Relaxed structures from a DFT study of CF2 adsorbed on bare MgO(100)

They can include metastable forms and reference structures, such as a clean host or a free molecule. Learned potentials proposed many of the starting structures, and made any amorphous part.

A slab (CF2Mg48O48), relaxed in r2SCAN+rVV10 with the first 32 atoms held:
99
Lattice="11.8655 0 0 0 11.8655 0 0 0 21" pbc="T T F"
O 1.464 1.476 5
O 4.431 1.476 5
O 7.397 1.476 5
O 10.364 1.476 5
Mg 2.948 2.96 5.04
Mg 5.915 2.96 5.04
Mg 8.881 2.96 5.04
Mg 11.847 2.96 5.04
O 1.464 4.442 5
O 4.431 4.442 5
O 7.397 4.442 5
O 10.364 4.442 5
Mg 2.948 5.926 5.04
Mg 5.915 5.926 5.04
Mg 8.881 5.926 5.04
Mg 11.847 5.926 5.04
O 1.464 7.408 5
O 4.431 7.408 5
O 7.397 7.408 5
O 10.364 7.408 5
Mg 2.948 8.892 5.04
Mg 5.915 8.892 5.04
Mg 8.881 8.892 5.04
Mg 11.847 8.892 5.04
O 1.464 10.375 5
O 4.431 10.375 5
O 7.397 10.375 5
O 10.364 10.375 5
Mg 2.948 11.859 5.04
Mg 5.915 11.859 5.04
Mg 8.881 11.859 5.04
Mg 11.847 11.859 5.04
Mg 1.466 1.473 7.122
Mg 4.428 1.478 7.117
Mg 7.387 1.487 7.105
Mg 10.372 1.471 7.129
O 2.949 2.96 7.116
O 5.913 2.961 7.116
O 8.88 2.955 7.12
O 11.845 2.954 7.122
Mg 1.467 4.445 7.12
Mg 4.428 4.444 7.116
Mg 7.396 4.445 7.117
Mg 10.365 4.445 7.115
O 2.95 5.924 7.117
O 5.914 5.925 7.117
O 8.877 5.923 7.115
O 11.848 5.922 7.12
Mg 1.455 7.419 7.137
Mg 4.427 7.406 7.12
Mg 7.396 7.401 7.114
Mg 10.381 7.42 7.14
O 2.954 8.889 7.119
O 5.922 8.894 7.122
O 8.886 8.904 7.137
O 11.833 8.904 7.142
Mg 1.449 10.362 7.148
Mg 4.428 10.374 7.115
Mg 7.401 10.371 7.122
Mg 10.38 10.367 7.056
O 2.952 11.861 7.116
O 5.921 11.857 7.123
O 8.881 11.856 7.123
O 11.834 11.851 7.15
F 10.27 10.445 9.111
Mg 8.804 0.074 9.176
O 10.348 1.45 9.244
O 1.484 1.497 9.235
O 4.434 1.476 9.235
O 7.379 1.491 9.232
Mg 2.95 2.964 9.2
Mg 5.906 2.966 9.198
Mg 8.879 2.974 9.199
Mg 11.851 2.968 9.2
O 1.463 4.437 9.234
O 4.432 4.442 9.236
O 7.397 4.442 9.235
O 10.363 4.432 9.235
Mg 2.95 5.921 9.204
Mg 5.909 5.923 9.201
Mg 8.883 5.912 9.197
Mg 11.847 5.916 9.204
O 1.494 7.376 9.241
O 4.439 7.409 9.235
O 7.384 7.397 9.236
O 10.342 7.401 9.208
Mg 8.838 8.808 9.222
Mg 2.959 8.891 9.202
Mg 5.907 8.887 9.202
O 1.487 10.383 9.211
O 4.45 10.375 9.235
Mg 2.962 11.856 9.194
Mg 5.9 11.862 9.201
Mg 0.064 0.042 9.304
O 7.443 10.376 9.256
Mg 0.069 8.801 9.488
F 11.394 9.31 11.203
C 11.835 11.512 11.62
O 0.105 11.514 12.74

A slab (CF2Mg48O48), relaxed in r2SCAN+rVV10 with the first 32 atoms held:
99
Lattice="11.8655 0 0 0 11.8655 0 0 0 21" pbc="T T F"
O 1.464 1.476 5
O 4.431 1.476 5
O 7.397 1.476 5
O 10.364 1.476 5
Mg 2.948 2.96 5.04
Mg 5.915 2.96 5.04
Mg 8.881 2.96 5.04
Mg 11.847 2.96 5.04
O 1.464 4.442 5
O 4.431 4.442 5
O 7.397 4.442 5
O 10.364 4.442 5
Mg 2.948 5.926 5.04
Mg 5.915 5.926 5.04
Mg 8.881 5.926 5.04
Mg 11.847 5.926 5.04
O 1.464 7.408 5
O 4.431 7.408 5
O 7.397 7.408 5
O 10.364 7.408 5
Mg 2.948 8.892 5.04
Mg 5.915 8.892 5.04
Mg 8.881 8.892 5.04
Mg 11.847 8.892 5.04
O 1.464 10.375 5
O 4.431 10.375 5
O 7.397 10.375 5
O 10.364 10.375 5
Mg 2.948 11.859 5.04
Mg 5.915 11.859 5.04
Mg 8.881 11.859 5.04
Mg 11.847 11.859 5.04
O 2.94 0.001 7.139
Mg 1.456 1.485 7.093
Mg 4.431 1.477 7.13
Mg 7.399 1.475 7.11
Mg 10.37 1.477 7.141
O 5.914 2.961 7.115
O 8.878 2.965 7.114
Mg 1.464 4.436 7.141
Mg 4.433 4.444 7.117
Mg 7.396 4.446 7.116
Mg 10.356 4.45 7.115
O 2.953 5.926 7.113
O 5.915 5.926 7.116
O 8.876 5.931 7.113
O 11.842 5.929 7.114
Mg 1.466 7.407 7.11
Mg 4.434 7.406 7.116
Mg 7.397 7.409 7.114
Mg 10.361 7.411 7.116
O 2.954 8.891 7.113
O 5.918 8.889 7.115
O 8.88 8.891 7.116
O 11.845 8.892 7.114
Mg 1.464 10.376 7.13
Mg 4.441 10.366 7.109
Mg 7.401 10.372 7.116
Mg 10.362 10.374 7.118
O 5.915 11.853 7.113
O 8.88 11.853 7.113
O 11.861 0.001 7.151
O 2.941 2.946 7.15
O 11.852 2.954 7.157
O 4.454 1.464 9.222
O 7.396 1.475 9.227
O 10.339 1.469 9.209
Mg 5.931 2.955 9.195
Mg 8.854 2.957 9.192
O 7.392 4.442 9.232
O 1.472 4.467 9.208
O 4.454 4.458 9.239
O 10.318 4.489 9.235
Mg 2.945 5.936 9.194
Mg 5.916 5.927 9.2
Mg 8.869 5.937 9.199
Mg 11.85 5.953 9.192
O 1.466 7.41 9.228
O 4.432 7.406 9.233
O 7.397 7.41 9.237
O 10.364 7.415 9.232
Mg 2.948 8.87 9.194
Mg 5.921 8.885 9.199
Mg 8.879 8.89 9.2
Mg 11.852 8.876 9.195
O 1.478 10.352 9.22
O 4.456 10.351 9.234
O 7.401 10.375 9.233
O 10.349 10.353 9.238
Mg 3.037 11.769 9.216
Mg 5.936 11.858 9.194
Mg 8.87 11.862 9.194
O 1.561 1.383 9.308
Mg 3.041 3.028 9.281
Mg 11.712 3.093 9.31
Mg 11.779 11.768 9.284
C 1.092 1.852 10.537
F 0.732 0.619 11.222
F 2.322 2.21 11.223
